Relaxed structures from a DFT study of the aqueous cleavage of the Si-N bond of SiF3-NHSiH3 (a cluster model of silicon nitride) by F⁻ with NH4⁺; 3 further explicit waters, its parts already together

They can include metastable forms and fragments. Learned potentials proposed many of the starting structures.

The reactants' complex (4 F, 14 H, 2 N, 3 O and 2 Si atoms, singlet), relaxed in B3LYP-D4 in a continuum of water:
25
pbc="F F F"
F 0.827 -0.262 -2.718
Si -0.648 -0.367 -2.114
F -0.705 -1.839 -1.501
F -1.605 -0.353 -3.387
N -1.062 0.8 -1.01
Si -1.978 2.273 -1.176
F 0.062 0.319 1.455
N 0.081 -2.326 1.47
O -1.002 2.485 2.504
O 2.33 -2.391 -0.264
O 2.412 0.29 0.282
H -0.769 -2.733 1.068
H -3.185 2.239 -0.316
H -1.152 3.44 -0.783
H -2.379 2.398 -2.596
H 0.9 -2.532 0.854
H -0.666 0.636 -0.057
H -0.012 -1.273 1.536
H 0.235 -2.727 2.401
H -0.579 1.676 2.119
H -0.584 3.226 2.041
H 3.141 -2.801 0.074
H 2.455 -1.417 -0.129
H 2.348 0.866 -0.494
H 1.533 0.371 0.74

The products' complex (4 F, 14 H, 2 N, 3 O and 2 Si atoms, singlet), relaxed in B3LYP-D4 in a continuum of water:
25
pbc="F F F"
F -0.64 -3.521 -1.11
Si -0.443 -1.933 -0.761
F -2.123 -1.731 -0.771
F 1.253 -2.168 -0.857
N -2.426 -0.078 1.917
Si -2.183 1.57 1.39
F -0.323 -0.89 -2.023
N 1.458 1.608 -1.006
O 1.592 0.413 1.527
O 2.864 -0.476 -2.293
O -0.285 -1.407 0.795
H -3.232 -0.558 1.51
H -3.367 2.452 1.576
H -1.846 1.543 -0.053
H -1.05 2.12 2.169
H 1.872 2.543 -1.074
H 0.476 1.651 -1.297
H 1.978 0.936 -1.616
H 1.516 1.256 -0.018
H 2.456 -0.008 1.647
H 0.971 -0.327 1.305
H 2.315 -1.164 -1.861
H 2.726 -0.603 -3.244
H -1.103 -1.013 1.22
H -2.455 -0.216 2.929

An intermediate (4 F, 14 H, 2 N, 3 O and 2 Si atoms, singlet), relaxed in B3LYP-D4 in a continuum of water:
25
pbc="F F F"
F -0.043 2.152 0.86
Si 1.271 1.32 0.115
F 0.413 1.281 -1.279
F 2.567 0.536 -0.682
N 1.174 0.083 1.311
Si 0.251 0.125 2.787
F 2.192 2.659 0.284
N -2.05 -0.435 -1.704
O 2.064 -1.717 -2.196
O -0.102 -2.033 -0.483
O -2.638 1.624 0.134
H 1.949 -0.581 1.307
H -1.206 0.06 2.523
H 0.645 -1.078 3.563
H 0.521 1.326 3.618
H -2.316 0.315 -1.022
H -1.657 -0.003 -2.546
H -1.33 -1.066 -1.269
H -2.879 -0.978 -1.965
H 2.367 -0.919 -1.715
H 2.786 -2.357 -2.101
H 0.648 -2.049 -1.124
H 0.215 -1.422 0.213
H -1.741 1.858 0.45
H -3.103 1.301 0.922

An intermediate (4 F, 14 H, 2 N, 3 O and 2 Si atoms, singlet), relaxed in B3LYP-D4 in a continuum of water:
25
pbc="F F F"
F -1.401 0.563 0.471
Si -1.626 -0.935 -0.336
F -1.724 -1.713 1.183
F -3.304 -0.737 -0.355
N 0.343 -1.228 -0.21
Si 0.961 -2.224 1.151
F -1.715 -2.439 -1.125
N 0.02 2.225 -1.728
O 0.205 1.487 2.436
O 1.851 1.364 0.251
O -1.386 -0.089 -1.842
H 0.629 -1.65 -1.1
H 2.425 -2.361 0.945
H 0.342 -3.561 1.103
H 0.719 -1.516 2.421
H 0.773 2.039 -1.03
H 0.433 2.518 -2.619
H -0.587 2.975 -1.381
H -0.545 1.336 -1.854
H 0.401 0.79 3.081
H -0.466 1.093 1.839
H 2.79 1.567 0.376
H 1.42 1.477 1.132
H -1.388 -0.665 -2.619
H 0.829 -0.317 -0.189

An intermediate (4 F, 14 H, 2 N, 3 O and 2 Si atoms, singlet), relaxed in B3LYP-D4 in a continuum of water:
25
pbc="F F F"
F -2.066 1.994 -1.406
Si -1.299 0.549 -0.995
F -2.743 -0.281 -0.639
F -1.408 0.01 -2.604
N -1.08 0.977 0.759
Si -2.305 0.692 1.947
F 0.265 1.157 -1.346
N 1.293 -0.289 1.638
O 1.738 -1.915 -1.928
O -0.432 -1.183 -0.641
O 2.765 0.342 -0.778
H 0.365 0.152 1.332
H -1.854 1.313 3.224
H -2.471 -0.763 2.189
H -3.648 1.261 1.648
H -0.668 1.908 0.855
H 1.175 -1.3 1.756
H 1.607 0.119 2.525
H 2 -0.109 0.901
H 1.961 0.83 -1.058
H 1.686 -1.847 -2.894
H 0.359 -1.459 -1.202
H 2.309 -1.162 -1.644
H 3.518 0.923 -0.964
H -1.068 -1.915 -0.675

An intermediate (4 F, 14 H, 2 N, 3 O and 2 Si atoms, singlet), relaxed in B3LYP-D4 in a continuum of water:
25
pbc="F F F"
F -2.761 0.857 0.158
Si -1.157 0.374 0.036
F -0.611 1.599 1.05
F -0.916 1.326 -1.338
N -1.74 -1.086 -1.15
Si -1.628 -0.834 -2.936
F -1.302 -0.711 1.31
N 0.93 0.646 3.555
O 1.812 -1.197 1.817
O 2.32 1.102 -1.613
O 0.549 -0.259 -0.213
H -1.205 -1.923 -0.89
H -2.558 0.245 -3.311
H -2.051 -2.107 -3.566
H -0.224 -0.548 -3.28
H 1.594 1.299 3.977
H 0.345 0.286 4.313
H 1.557 -0.522 2.541
H 0.322 1.183 2.93
H 2.771 -1.115 1.703
H 1.057 -0.646 0.589
H 2.255 2.059 -1.467
H 2.166 0.989 -2.565
H 1.185 0.296 -0.756
H -2.709 -1.313 -0.894
